Relaxed crystal structures

Li2AgSn (F-43m), relaxed in PBE:
{"group": "F-43m", "cell": {"a": 6.591}, "sites": [["Li", "4a", 0, 0, 0], ["Li", "4c", 0.25, 0.25, 0.25], ["Ag", "4b", 0.5, 0.5, 0.5], ["Sn", "4d", 0.75, 0.75, 0.75]]}

LiMg2Ag (Fm-3m), relaxed in PBE:
{"group": "Fm-3m", "cell": {"a": 6.685}, "sites": [["Ag", "4a", 0, 0, 0], ["Li", "4b", 0.5, 0.5, 0.5], ["Mg", "8c", 0.25, 0.25, 0.25]]}

Li2MgAg (Fm-3m), relaxed in PBE:
{"group": "Fm-3m", "cell": {"a": 6.524}, "sites": [["Ag", "4a", 0, 0, 0], ["Mg", "4b", 0.5, 0.5, 0.5], ["Li", "8c", 0.25, 0.25, 0.25]]}

LiCa2Ag (Fm-3m), relaxed in PBE:
{"group": "Fm-3m", "cell": {"a": 7.593}, "sites": [["Ag", "4a", 0, 0, 0], ["Li", "4b", 0.5, 0.5, 0.5], ["Ca", "8c", 0.25, 0.25, 0.25]]}

LiSc2Ag (Fm-3m), relaxed in PBE:
{"group": "Fm-3m", "cell": {"a": 6.867}, "sites": [["Ag", "4a", 0, 0, 0], ["Li", "4b", 0.5, 0.5, 0.5], ["Sc", "8c", 0.25, 0.25, 0.25]]}

Li2Ca5Ag (I4/mcm), relaxed in PBE:
{"group": "I4/mcm", "cell": {"a": 7.883, "c": 16.682}, "sites": [["Ca", "4c", 0, 0, 0], ["Ca", "16l", 0.1727, 0.6727, 0.1552], ["Ag", "4a", 0, 0, 0.25], ["Li", "8h", 0.3813, 0.8813, 0]]}

LiSc2Ag (P4/nmm), relaxed in PBE:
{"group": "P4/nmm", "origin": 2, "cell": {"a": 3.378, "c": 14.392}, "sites": [["Li", "2c", 0.25, 0.25, 0.0514], ["Ag", "2c", 0.25, 0.25, 0.8482], ["Sc", "2c", 0.25, 0.25, 0.2714], ["Sc", "2c", 0.25, 0.25, 0.5765]]}

Li2Sc5Ag (P-6m2), relaxed in PBE:
{"group": "P-6m2", "cell": {"a": 3.231, "c": 19.993}, "sites": [["Ag", "1a", 0, 0, 0], ["Li", "2h", "1/3", "2/3", 0.1034], ["Sc", "2g", 0, 0, 0.2393], ["Sc", "2h", "1/3", "2/3", 0.3682], ["Sc", "1b", 0, 0, 0.5]]}

Li2Y2Ag (P4/nmm), relaxed in PBE:
{"group": "P4/nmm", "origin": 2, "cell": {"a": 3.583, "c": 18.542}, "sites": [["Li", "2c", 0.25, 0.25, 0.0469], ["Li", "2c", 0.25, 0.25, 0.8744], ["Ag", "2c", 0.25, 0.25, 0.1977], ["Y", "2c", 0.25, 0.25, 0.7044], ["Y", "2c", 0.25, 0.25, 0.4321]]}

Li3Sr4Ag (Im-3m), relaxed in PBE:
{"group": "Im-3m", "cell": {"a": 8.251}, "sites": [["Ag", "2a", 0, 0, 0], ["Li", "6b", 0, 0.5, 0.5], ["Sr", "8c", 0.25, 0.25, 0.25]]}

Li2Ca5Ag (P4/mmm), relaxed in PBE:
{"group": "P4/mmm", "cell": {"a": 3.87, "c": 17.275}, "sites": [["Ag", "1a", 0, 0, 0], ["Ca", "2h", 0.5, 0.5, 0.1022], ["Li", "2g", 0, 0, 0.2218], ["Ca", "2h", 0.5, 0.5, 0.3384], ["Ca", "1b", 0, 0, 0.5]]}

Li3Ca4Ag (Im-3m), relaxed in PBE:
{"group": "Im-3m", "cell": {"a": 7.755}, "sites": [["Ag", "2a", 0, 0, 0], ["Li", "6b", 0, 0.5, 0.5], ["Ca", "8c", 0.25, 0.25, 0.25]]}

Li3Sr5Ag (I4mm), relaxed in PBE:
{"group": "I4mm", "cell": {"a": 4.132, "c": 39.732}, "sites": [["Ag", "2a", 0, 0, 0], ["Li", "2a", 0, 0, 0.1019], ["Li", "2a", 0, 0, 0.8979], ["Li", "2a", 0, 0, 0.2103], ["Sr", "2a", 0, 0, 0.5469], ["Sr", "2a", 0, 0, 0.4531], ["Sr", "2a", 0, 0, 0.6557], ["Sr", "2a", 0, 0, 0.3439], ["Sr", "2a", 0, 0, 0.7649]]}
